Relaxed point defects in Ti6Ga2N (P-3m1)

Each is one defect in a periodic cell, named by the atoms that it adds and removes. Nearby atoms may have rearranged, and its site needn't be the most stable one. Unless it was free, the lattice is the bulk crystal's, which may come from another functional.

One N vacancy (Ga12N5Ti36), relaxed in r2SCAN:
53
Lattice="0 0 -9.375 0 9.9181 0 8.5893 -4.9591 0" pbc="T T T"
Ti 7.136 -4.12 -8.216
Ga 2.863 -1.653 -8.216
Ti 5.736 -1.678 -8.168
Ti 1.453 0.839 -8.216
Ti 4.268 0.83 -8.168
Ti 7.174 0.848 -8.168
Ga 0 3.306 -8.216
Ti 2.853 3.281 -8.168
Ga 5.726 3.306 -8.216
Ti 1.415 5.807 -8.168
Ti 4.321 5.789 -8.168
Ti 0 8.24 -8.216
Ti 1.451 -0.838 -5.897
Ti 4.277 -0.842 -5.889
Ti 7.18 -0.834 -5.889
Ti 0 1.676 -5.897
Ti 5.721 1.676 -5.889
Ti 1.409 4.125 -5.889
Ti 4.313 4.117 -5.889
Ti 7.138 4.121 -5.897
Ti 2.868 6.635 -5.889
Ga 5.728 -3.307 -5.843
Ga 2.862 1.652 -5.843
Ga 0 6.614 -5.843
N 0 0 -4.687
N 5.726 0 -4.687
N 2.863 4.959 -4.687
Ti 7.138 -4.121 -3.478
Ga 2.862 -1.652 -3.531
Ti 5.722 -1.676 -3.485
Ti 1.451 0.838 -3.478
Ti 4.277 0.842 -3.485
Ti 7.18 0.834 -3.485
Ga 0 3.304 -3.531
Ti 2.868 3.283 -3.485
Ga 5.728 3.307 -3.531
Ti 1.409 5.793 -3.485
Ti 4.313 5.801 -3.485
Ti 0 8.242 -3.478
Ga 5.726 -3.306 -1.159
Ti 1.453 -0.839 -1.159
Ti 4.268 -0.83 -1.206
Ti 7.174 -0.848 -1.206
Ti 0 1.678 -1.159
Ga 2.863 1.653 -1.159
Ti 5.736 1.678 -1.206
Ti 1.415 4.112 -1.206
Ti 4.321 4.129 -1.206
Ti 7.136 4.12 -1.159
Ga 0 6.612 -1.159
Ti 2.853 6.637 -1.206
N 5.726 0 0
N 2.863 4.959 0
